Relaxed structures: amorphous Al0.5Si0.5O0.39N0.91 on 4H-SiC

The learned potential PET-MAD made the insulator by melting and quenching. DFT then relaxed each cell, the stacks only partly.

A periodic stack with two interfaces, and hydrogen caps where the channel is cut (Al27C120H24N55O24Si147), relaxed in r2SCAN:
397
Lattice="9.2284 5.328 0 -9.2284 5.328 0 0 0 45.0919" pbc="T T T"
Si -6.196 5.249 0.028
Si -9.208 5.332 0.036
Si -3.14 5.313 0.014
Si -4.587 2.688 0.11
Si 3.152 5.386 0.054
C -1.513 4.447 0.482
C 0.031 1.789 0.649
C 4.653 4.431 0.57
C 1.581 4.461 0.555
C -6.145 7.067 0.604
C -0.026 7.077 0.628
C 3.048 7.141 0.631
C -1.524 9.728 0.598
C -3.049 1.773 0.679
C -4.629 4.434 0.712
C -3.116 7.093 0.652
C 1.506 9.743 0.683
Si -3.066 1.774 2.529
Si 0.007 1.778 2.513
Si -1.53 4.441 2.467
Si 1.542 4.447 2.492
Si 4.625 4.435 2.5
Si -6.149 7.092 2.503
Si -3.087 7.104 2.523
Si -0.005 7.099 2.511
Si 3.063 7.116 2.52
Si -1.538 9.759 2.5
Si 1.531 9.761 2.535
Si -4.618 4.44 2.552
C -1.538 0.888 3.142
C 1.538 0.888 3.142
C -6.152 3.552 3.142
C -3.076 3.552 3.142
C 0 3.552 3.142
C 3.076 3.552 3.142
C 6.152 3.552 3.142
C -4.614 6.216 3.142
C -1.538 6.216 3.142
C 1.538 6.216 3.142
C 4.614 6.216 3.142
C 0 8.88 3.142
Si -1.538 0.888 5.036
Si 1.538 0.888 5.036
Si -6.152 3.552 5.036
Si -3.076 3.552 5.036
Si 0 3.552 5.036
Si 3.076 3.552 5.036
Si 6.152 3.552 5.036
Si -4.614 6.216 5.036
Si -1.538 6.216 5.036
Si 1.538 6.216 5.036
Si 4.614 6.216 5.036
Si 0 8.88 5.036
C -3.076 1.776 5.666
C 0 1.776 5.666
C 3.076 1.776 5.666
C -7.69 4.44 5.666
C -4.614 4.44 5.666
C -1.538 4.44 5.666
C 1.538 4.44 5.666
C 4.614 4.44 5.666
C 7.69 4.44 5.666
C -3.076 7.104 5.666
C 0 7.104 5.666
C 3.076 7.104 5.666
Si -3.076 1.776 7.554
Si 0 1.776 7.554
Si 3.076 1.776 7.554
Si -7.69 4.44 7.554
Si -4.614 4.44 7.554
Si -1.538 4.44 7.554
Si 1.538 4.44 7.554
Si 4.614 4.44 7.554
Si 7.69 4.44 7.554
Si -3.076 7.104 7.554
Si 0 7.104 7.554
Si 3.076 7.104 7.554
C 0 0 8.178
C -4.614 2.664 8.178
C -1.538 2.664 8.178
C 1.538 2.664 8.178
C 4.614 2.664 8.178
C -6.152 5.328 8.178
C -3.076 5.328 8.178
C 0 5.328 8.178
C 3.076 5.328 8.178
C 6.152 5.328 8.178
C -1.538 7.992 8.178
C 1.538 7.992 8.178
Si 0 0 10.071
Si -4.614 2.664 10.071
Si -1.538 2.664 10.071
Si 1.538 2.664 10.071
Si 4.614 2.664 10.071
Si -6.152 5.328 10.071
Si -3.076 5.328 10.071
Si 0 5.328 10.071
Si 3.076 5.328 10.071
Si 6.152 5.328 10.071
Si -1.538 7.992 10.071
Si 1.538 7.992 10.071
C -3.076 1.776 10.702
C 0 1.776 10.702
C 3.076 1.776 10.702
C -7.69 4.44 10.702
C -4.614 4.44 10.702
C -1.538 4.44 10.702
C 1.538 4.44 10.702
C 4.614 4.44 10.702
C 7.69 4.44 10.702
C -3.076 7.104 10.702
C 0 7.104 10.702
C 3.076 7.104 10.702
H -3.076 1.776 11.772
H 0 1.776 11.772
H 3.076 1.776 11.772
H -7.69 4.44 11.772
H -4.614 4.44 11.772
H -1.538 4.44 11.772
H 1.538 4.44 11.772
H 4.614 4.44 11.772
H 7.69 4.44 11.772
H -3.076 7.104 11.772
H 0 7.104 11.772
H 3.076 7.104 11.772
H -3.076 1.776 15.632
H 0 1.776 15.632
H 3.076 1.776 15.632
H -7.69 4.44 15.632
H -4.614 4.44 15.632
H -1.538 4.44 15.632
H 1.538 4.44 15.632
H 4.614 4.44 15.632
H 7.69 4.44 15.632
H -3.076 7.104 15.632
H 0 7.104 15.632
H 3.076 7.104 15.632
C -3.076 1.776 16.702
C 0 1.776 16.702
C 3.076 1.776 16.702
C -7.69 4.44 16.702
C -4.614 4.44 16.702
C -1.538 4.44 16.702
C 1.538 4.44 16.702
C 4.614 4.44 16.702
C 7.69 4.44 16.702
C -3.076 7.104 16.702
C 0 7.104 16.702
C 3.076 7.104 16.702
Si 0 0 17.333
Si -4.614 2.664 17.333
Si -1.538 2.664 17.333
Si 1.538 2.664 17.333
Si 4.614 2.664 17.333
Si -6.152 5.328 17.333
Si -3.076 5.328 17.333
Si 0 5.328 17.333
Si 3.076 5.328 17.333
Si 6.152 5.328 17.333
Si -1.538 7.992 17.333
Si 1.538 7.992 17.333
C 0 0 19.227
C -4.614 2.664 19.227
C -1.538 2.664 19.227
C 1.538 2.664 19.227
C 4.614 2.664 19.227
C -6.152 5.328 19.227
C -3.076 5.328 19.227
C 0 5.328 19.227
C 3.076 5.328 19.227
C 6.152 5.328 19.227
C -1.538 7.992 19.227
C 1.538 7.992 19.227
Si -3.076 1.776 19.85
Si 0 1.776 19.85
Si 3.076 1.776 19.85
Si -7.69 4.44 19.85
Si -4.614 4.44 19.85
Si -1.538 4.44 19.85
Si 1.538 4.44 19.85
Si 4.614 4.44 19.85
Si 7.69 4.44 19.85
Si -3.076 7.104 19.85
Si 0 7.104 19.85
Si 3.076 7.104 19.85
C -3.076 1.776 21.738
C 0 1.776 21.738
C 3.076 1.776 21.738
C -7.69 4.44 21.738
C -4.614 4.44 21.738
C -1.538 4.44 21.738
C 1.538 4.44 21.738
C 4.614 4.44 21.738
C 7.69 4.44 21.738
C -3.076 7.104 21.738
C 0 7.104 21.738
C 3.076 7.104 21.738
Si -1.538 0.888 22.369
Si 1.538 0.888 22.369
Si -6.152 3.552 22.369
Si -3.076 3.552 22.369
Si 0 3.552 22.369
Si 3.076 3.552 22.369
Si 6.152 3.552 22.369
Si -4.614 6.216 22.369
Si -1.538 6.216 22.369
Si 1.538 6.216 22.369
Si 4.614 6.216 22.369
Si 0 8.88 22.369
C -1.538 0.888 24.262
C 1.538 0.888 24.262
C -6.152 3.552 24.262
C -3.076 3.552 24.262
C 0 3.552 24.262
C 3.076 3.552 24.262
C 6.152 3.552 24.262
C -4.614 6.216 24.262
C -1.538 6.216 24.262
C 1.538 6.216 24.262
C 4.614 6.216 24.262
C 0 8.88 24.262
Si -3.069 1.775 24.927
Si 0.004 1.776 24.892
Si 3.073 1.777 24.872
Si -7.693 4.441 24.915
Si -4.614 4.44 24.88
Si -1.537 4.435 24.9
Si 1.532 4.438 24.878
Si 4.616 4.441 24.866
Si 7.689 4.44 24.895
Si -3.075 7.103 24.888
Si -0.001 7.105 24.873
Si 3.072 7.106 24.898
C 3.071 1.79 26.74
C -4.614 4.441 26.733
C 4.614 4.442 26.739
C 0.001 7.112 26.745
C 0.015 1.778 26.766
C -7.703 4.446 26.826
C -1.53 4.436 26.797
C 1.526 4.441 26.764
C 7.677 4.438 26.798
C -3.072 7.105 26.793
C 3.065 7.101 26.793
C -3.062 1.771 26.875
Si 4.6 2.667 27.343
Si -4.636 2.683 27.425
Si 1.545 2.664 27.379
Si -6.138 5.339 27.4
Si -3.086 5.303 27.396
Si 3.074 5.317 27.364
Si 6.125 5.304 27.4
Si 0.011 5.352 27.371
Si -1.516 7.993 27.387
Si 1.529 7.996 27.414
Si -0.027 0.027 27.458
Si -1.48 2.662 27.5
O -4.729 2.838 29.01
N -0.272 0.208 29.146
N 4.576 2.691 29.135
O 5.977 5.007 29.119
N 3.092 5.068 29.062
N -3.043 5.306 29.141
N -5.981 5.504 29.081
O 1.324 7.905 29.055
N 1.608 2.651 29.202
N -1.181 2.796 29.206
N 0.124 5.454 29.177
N -1.445 7.966 29.179
Si -6.099 7.037 29.812
Al -3.074 7.065 29.795
Si 0.075 7.213 29.843
Si 0.037 1.753 29.9
Al -4.703 4.351 29.888
Si 4.475 4.391 29.859
Al -1.521 4.452 29.861
Si 1.632 4.582 29.892
Al 7.667 4.536 30.02
N -5.91 6.894 31.427
N 0.398 1.57 31.501
N 4.318 4.3 31.47
O -1.453 4.9 31.531
N 1.553 4.898 31.47
N -0.033 7.379 31.549
N -4.182 4.043 31.574
N -3.041 7.093 31.606
N 7.353 4.275 31.753
Al -7.251 5.959 32.238
Al -4.669 7.951 32.218
Si -1.628 7.992 32.178
N -6.848 4.135 32.275
Al -3.056 5.284 32.305
Al 0.058 5.503 32.279
Si -5.297 3.319 32.638
Al 3.086 5.174 32.735
N 2.938 7.13 32.957
Si 1.472 8.187 32.987
Si -0.123 2.043 33.086
N -1.736 1.478 33.248
Al 6.606 5.263 33.18
O -1.626 7.591 33.724
N -0.625 3.572 33.837
N 1.405 1.416 33.875
N 4.788 5.316 33.925
O 0.351 6.056 33.886
O -3.168 5.593 33.986
N 4.373 2.585 34.127
N -4.08 3.018 34.146
N 2.113 4.198 34.136
N 0.575 8.953 34.224
Si -2.219 2.708 34.342
Si 2.503 2.652 34.668
Si 0.519 4.643 34.696
N -5.684 5.317 34.71
Si -4.31 6.364 34.838
Al 4.026 6.803 34.82
N 6.999 4.36 34.873
Si 5.219 4.018 34.98
Si -0.927 8.447 34.96
Al -7.612 5.097 35.051
Si -5.032 3.9 35.385
O 2.955 8.187 35.457
N -2.096 2.139 35.918
Al 7.647 5.744 36.048
O 0.152 0.094 36.128
N 2.338 2.446 36.344
N 0.246 4.718 36.346
N -3.994 6.69 36.429
O 4.79 3.946 36.504
N -0.94 7.824 36.569
N 4.391 6.586 36.702
N -4.183 4.024 36.924
Al -3.333 2.423 37.197
N -6.725 5.061 37.23
Al -5.697 6.677 37.172
Al 1.264 3.549 37.277
Al -0.216 6.166 37.393
Al -8.412 5.131 37.731
Al 5.181 5.128 37.696
Al -3.24 5.614 37.659
N 7.173 5.087 37.772
Si 3.084 6.745 37.904
Si -1.383 8.814 37.923
Si -5.511 4.269 38.09
N 1.415 6.482 38.303
N -1.68 5.819 38.614
O 0.17 9.03 38.655
O 0.336 1.056 38.848
N -4.799 5.706 38.825
N -2.926 2.123 38.936
O 1.52 3.669 38.946
N 3.902 5.555 38.973
N 3.326 8.196 38.957
O -2.337 8.285 39.133
Al -1.503 1.076 39.276
Al 2.279 5.026 39.685
Al 4.731 7.136 39.732
Al 1.13 7.747 39.75
Si -1.956 6.888 39.922
Al 0.974 0.777 40.511
Si -4.942 5.954 40.48
O 1.956 6.55 40.901
N -0.529 7.239 40.878
N -0.865 0.974 41.043
N -6.435 6.659 40.954
N -3.41 6.752 41.016
O 1.302 9.687 41.099
O -4.787 4.436 41.218
O 4.803 6.536 41.316
O 2.562 4.204 41.404
Al 2.87 2.663 42.129
Al 2.031 5.579 42.302
Si -0.265 7.236 42.521
Si -1.257 0.911 42.643
Si -3.244 6.907 42.685
Si 1.37 9.718 42.719
Si -4.767 4.302 42.813
Si 4.955 6.491 42.835
O 0.392 5.65 43.285
N 6.337 5.599 43.342
O -4.577 7.867 43.328
N 1.068 8.104 43.316
O -1.353 2.392 43.443
N -6.309 4.849 43.439
N -9.157 5.355 43.411
N -3.538 5.378 43.435
N -1.749 7.519 43.375
N -4.485 2.733 43.484
O 1.763 2.732 43.468
O 3.447 5.664 43.47
Si 0.06 5.358 44.999
Si -1.501 2.626 45.052
Si 1.575 2.65 45.059
Si 6.231 5.345 45.064
Si -1.588 7.921 45.078
Si -4.633 7.962 45.066
Si 1.451 8.004 45.053

A periodic stack with two interfaces, and hydrogen caps where the channel is cut (Al27C120H24N55O24Si147), relaxed in r2SCAN:
397
Lattice="9.2284 5.328 0 -9.2284 5.328 0 0 0 44.9497" pbc="T T T"
Si 0.003 0.016 0.014
Si 1.551 2.65 0.025
Si 3.084 5.282 0.013
Si -4.584 7.964 0.019
Si -6.069 5.309 0.055
Si -1.493 7.994 0.074
C -3.043 1.765 0.59
C -0.002 1.786 0.591
C -4.551 4.426 0.614
C 1.527 4.426 0.641
C 4.631 4.415 0.621
C -7.655 4.46 0.571
C -1.502 4.46 0.584
C 7.703 4.457 0.614
C -6.138 7.082 0.636
C 0.068 7.12 0.634
C 3.119 7.074 0.639
C -3.051 7.114 0.676
Si -3.071 1.773 2.485
Si -0.005 1.78 2.501
Si -7.684 4.443 2.504
Si -4.597 4.434 2.511
Si -1.532 4.443 2.494
Si 1.529 4.44 2.521
Si 4.621 4.438 2.505
Si 7.686 4.447 2.508
Si -6.153 7.097 2.529
Si -3.076 7.107 2.534
Si 0.019 7.101 2.516
Si 3.086 7.093 2.505
C -1.538 0.888 3.142
C 1.538 0.888 3.142
C -6.152 3.552 3.142
C -3.076 3.552 3.142
C 0 3.552 3.142
C 3.076 3.552 3.142
C 6.152 3.552 3.142
C -4.614 6.216 3.142
C -1.538 6.216 3.142
C 1.538 6.216 3.142
C 4.614 6.216 3.142
C 0 8.88 3.142
Si -1.538 0.888 5.036
Si 1.538 0.888 5.036
Si -6.152 3.552 5.036
Si -3.076 3.552 5.036
Si 0 3.552 5.036
Si 3.076 3.552 5.036
Si 6.152 3.552 5.036
Si -4.614 6.216 5.036
Si -1.538 6.216 5.036
Si 1.538 6.216 5.036
Si 4.614 6.216 5.036
Si 0 8.88 5.036
C -3.076 1.776 5.666
C 0 1.776 5.666
C 3.076 1.776 5.666
C -7.69 4.44 5.666
C -4.614 4.44 5.666
C -1.538 4.44 5.666
C 1.538 4.44 5.666
C 4.614 4.44 5.666
C 7.69 4.44 5.666
C -3.076 7.104 5.666
C 0 7.104 5.666
C 3.076 7.104 5.666
Si -3.076 1.776 7.554
Si 0 1.776 7.554
Si 3.076 1.776 7.554
Si -7.69 4.44 7.554
Si -4.614 4.44 7.554
Si -1.538 4.44 7.554
Si 1.538 4.44 7.554
Si 4.614 4.44 7.554
Si 7.69 4.44 7.554
Si -3.076 7.104 7.554
Si 0 7.104 7.554
Si 3.076 7.104 7.554
C 0 0 8.178
C -4.614 2.664 8.178
C -1.538 2.664 8.178
C 1.538 2.664 8.178
C 4.614 2.664 8.178
C -6.152 5.328 8.178
C -3.076 5.328 8.178
C 0 5.328 8.178
C 3.076 5.328 8.178
C 6.152 5.328 8.178
C -1.538 7.992 8.178
C 1.538 7.992 8.178
Si 0 0 10.071
Si -4.614 2.664 10.071
Si -1.538 2.664 10.071
Si 1.538 2.664 10.071
Si 4.614 2.664 10.071
Si -6.152 5.328 10.071
Si -3.076 5.328 10.071
Si 0 5.328 10.071
Si 3.076 5.328 10.071
Si 6.152 5.328 10.071
Si -1.538 7.992 10.071
Si 1.538 7.992 10.071
C -3.076 1.776 10.702
C 0 1.776 10.702
C 3.076 1.776 10.702
C -7.69 4.44 10.702
C -4.614 4.44 10.702
C -1.538 4.44 10.702
C 1.538 4.44 10.702
C 4.614 4.44 10.702
C 7.69 4.44 10.702
C -3.076 7.104 10.702
C 0 7.104 10.702
C 3.076 7.104 10.702
H -3.076 1.776 11.772
H 0 1.776 11.772
H 3.076 1.776 11.772
H -7.69 4.44 11.772
H -4.614 4.44 11.772
H -1.538 4.44 11.772
H 1.538 4.44 11.772
H 4.614 4.44 11.772
H 7.69 4.44 11.772
H -3.076 7.104 11.772
H 0 7.104 11.772
H 3.076 7.104 11.772
H -3.076 1.776 15.632
H 0 1.776 15.632
H 3.076 1.776 15.632
H -7.69 4.44 15.632
H -4.614 4.44 15.632
H -1.538 4.44 15.632
H 1.538 4.44 15.632
H 4.614 4.44 15.632
H 7.69 4.44 15.632
H -3.076 7.104 15.632
H 0 7.104 15.632
H 3.076 7.104 15.632
C -3.076 1.776 16.702
C 0 1.776 16.702
C 3.076 1.776 16.702
C -7.69 4.44 16.702
C -4.614 4.44 16.702
C -1.538 4.44 16.702
C 1.538 4.44 16.702
C 4.614 4.44 16.702
C 7.69 4.44 16.702
C -3.076 7.104 16.702
C 0 7.104 16.702
C 3.076 7.104 16.702
Si 0 0 17.333
Si -4.614 2.664 17.333
Si -1.538 2.664 17.333
Si 1.538 2.664 17.333
Si 4.614 2.664 17.333
Si -6.152 5.328 17.333
Si -3.076 5.328 17.333
Si 0 5.328 17.333
Si 3.076 5.328 17.333
Si 6.152 5.328 17.333
Si -1.538 7.992 17.333
Si 1.538 7.992 17.333
C 0 0 19.227
C -4.614 2.664 19.227
C -1.538 2.664 19.227
C 1.538 2.664 19.227
C 4.614 2.664 19.227
C -6.152 5.328 19.227
C -3.076 5.328 19.227
C 0 5.328 19.227
C 3.076 5.328 19.227
C 6.152 5.328 19.227
C -1.538 7.992 19.227
C 1.538 7.992 19.227
Si -3.076 1.776 19.85
Si 0 1.776 19.85
Si 3.076 1.776 19.85
Si -7.69 4.44 19.85
Si -4.614 4.44 19.85
Si -1.538 4.44 19.85
Si 1.538 4.44 19.85
Si 4.614 4.44 19.85
Si 7.69 4.44 19.85
Si -3.076 7.104 19.85
Si 0 7.104 19.85
Si 3.076 7.104 19.85
C -3.076 1.776 21.738
C 0 1.776 21.738
C 3.076 1.776 21.738
C -7.69 4.44 21.738
C -4.614 4.44 21.738
C -1.538 4.44 21.738
C 1.538 4.44 21.738
C 4.614 4.44 21.738
C 7.69 4.44 21.738
C -3.076 7.104 21.738
C 0 7.104 21.738
C 3.076 7.104 21.738
Si -1.538 0.888 22.369
Si 1.538 0.888 22.369
Si -6.152 3.552 22.369
Si -3.076 3.552 22.369
Si 0 3.552 22.369
Si 3.076 3.552 22.369
Si 6.152 3.552 22.369
Si -4.614 6.216 22.369
Si -1.538 6.216 22.369
Si 1.538 6.216 22.369
Si 4.614 6.216 22.369
Si 0 8.88 22.369
C -1.538 0.888 24.262
C 1.538 0.888 24.262
C -6.152 3.552 24.262
C -3.076 3.552 24.262
C 0 3.552 24.262
C 3.076 3.552 24.262
C 6.152 3.552 24.262
C -4.614 6.216 24.262
C -1.538 6.216 24.262
C 1.538 6.216 24.262
C 4.614 6.216 24.262
C 0 8.88 24.262
Si 0.003 1.782 24.909
Si 3.073 1.781 24.907
Si -7.694 4.447 24.908
Si -4.626 4.439 24.895
Si -1.539 4.425 24.872
Si 1.529 4.448 24.873
Si 4.605 4.441 24.919
Si -3.088 7.092 24.885
Si 0.001 7.113 24.879
Si 3.077 7.097 24.886
Si 6.143 7.095 24.881
Si -1.529 9.768 24.899
C -1.561 4.395 26.734
C 1.483 4.477 26.734
C 0.002 1.791 26.824
C 3.039 1.802 26.81
C -4.666 4.423 26.789
C -7.707 4.461 26.823
C -3.118 7.066 26.757
C -0.011 7.138 26.76
C 3.06 7.089 26.758
C 6.118 7.07 26.765
C -1.529 9.769 26.817
C 4.573 4.435 26.872
Si -0.065 5.358 27.325
Si -1.573 2.618 27.405
Si 1.514 2.762 27.431
Si -3.109 5.252 27.366
Si 6.143 5.295 27.377
Si -4.647 7.961 27.449
Si -1.579 7.958 27.378
Si 1.547 8.005 27.389
Si 4.576 7.964 27.407
Si 0.02 0.033 27.483
Si 2.965 5.338 27.477
Si -6.176 5.355 27.461
O -0.303 5.55 28.936
O 1.563 3.115 29.033
O 1.803 8.054 29.006
N -1.852 2.372 29.125
N -2.967 5.024 29.086
O 6.407 5.046 29.135
N -1.822 7.777 29.089
N 2.655 5.513 29.178
N -6.267 5.561 29.183
N 4.559 7.911 29.17
N -4.586 7.965 29.227
N 0.018 0.232 29.275
Si -1.671 6.125 29.66
Si 3.006 7.148 29.721
Si -3.181 3.387 29.79
Si -3.076 8.72 29.834
Si -1.494 0.864 29.865
Si 1.674 4.289 30.235
Si -7.704 5.534 30.208
Si -5.526 6.806 30.163
O 2.139 1.619 30.947
N 0.232 4.183 31.193
N -1.734 6.057 31.322
O 7.442 6.059 31.423
N 2.837 7.147 31.371
O 1.508 9.778 31.37
N -2.84 3.458 31.465
N -2.906 8.812 31.476
N 2.76 4.227 31.632
N -4.8 6.656 31.708
Si -1.362 4.432 31.776
Al -2.986 7.125 32.116
Al 2.294 8.59 32.34
Si 3.053 5.78 32.383
Al 6.511 4.976 32.465
Al 2.99 2.586 32.585
Al -3.791 2.337 32.714
Al -4.605 5.335 32.947
N 4.75 5.795 32.896
Al 0.937 4.298 32.954
N -5.111 3.598 33.095
N -1.011 4.384 33.516
N 1.716 5.933 33.545
N 1.532 2.704 33.67
O -3.164 6.167 33.654
O 4.242 2.922 34.067
N 1.745 8.64 34.155
N -2.794 2.082 34.255
N 6.844 4.563 34.325
O -5.822 5.589 34.324
Al 4.872 4.552 34.405
Si -1.606 3.23 34.643
Si -5.972 3.924 34.575
Al -1.741 5.771 34.664
Si 1.117 7.139 34.734
N -0.738 7.306 34.934
Si 1.213 2.816 35.305
Al -5.358 6.968 35.342
Al 7.648 6.079 35.406
Si -1.65 8.713 35.451
N -0.464 2.297 35.567
Al 5.12 7.128 35.65
O 1.274 4.412 35.787
N -2.259 4.323 35.862
N 4.214 5.439 35.904
N -5.095 3.424 36.017
O -0.677 9.913 36.189
N 2.444 2.177 36.318
N 1.837 6.908 36.303
Si 2.453 5.335 36.517
N -4.191 6.128 36.496
N -2.954 8.584 36.644
Si -3.804 4.5 36.746
N 6.474 6.709 36.897
Al -1.695 3.027 37.242
Al 5.603 4.958 37.215
Al 2.684 8.191 37.348
Si -3.522 7.253 37.581
Si 2.694 2.832 37.841
Al -0.004 9.699 37.849
N 2.687 4.525 38.039
N 1.794 9.557 38.108
N -3.345 3.792 38.286
O -0.416 3.237 38.37
O -4.939 7.771 38.439
O -2.663 6.47 38.653
N 3.56 7.266 38.7
O -0.788 8.399 38.726
Al 5.454 7.315 38.911
N -0.371 0.521 39.045
N 5.508 5.216 39.006
N 1.941 1.938 39.111
Si 0.194 2.144 39.354
Al 3.676 5.336 39.415
Al -7.623 5.388 39.452
Al -3.138 5.175 39.745
Al 7.174 5.371 39.869
Al -5.626 7.303 40.111
Si 2.721 7.607 40.171
Si -0.509 7.947 40.246
N 1.065 7.41 40.595
N 6.345 6.926 40.718
N -4.464 6.116 40.818
O -2.228 4.231 40.895
N -0.15 2.513 41.03
O 3.281 3.442 41.021
O -5.867 3.581 40.98
O -1.447 6.79 40.986
O -1.306 9.405 40.951
N 3.357 6.242 41.055
O -7.469 5.641 41.15
Si -1.898 2.769 41.472
Al 4.996 6.399 42.125
Al 0.76 1.215 42.175
Al 1.792 6.401 42.249
Al 0.099 3.71 42.537
Si -4.404 6.236 42.48
Si -5.928 3.497 42.606
Si 3.139 3.482 42.64
Si -1.473 6.46 42.584
Al -1.603 9.656 42.676
N -1.426 2.831 43.143
N 6.144 5.287 43.138
N 0.022 5.519 43.062
N 1.58 2.676 43.177
O -5.746 5.15 43.246
N -2.941 5.673 43.199
N -4.826 7.764 43.232
N 4.656 7.957 43.175
N 1.904 8.052 43.216
N 2.97 5.055 43.269
O 9.105 5.377 43.264
N -1.412 7.979 43.336
Si -1.555 2.685 44.836
Si 6.133 5.326 44.85
Si -3.017 5.368 44.935
Si 0.041 5.373 44.936
Si 4.668 7.949 44.899
Si 1.627 7.995 44.903
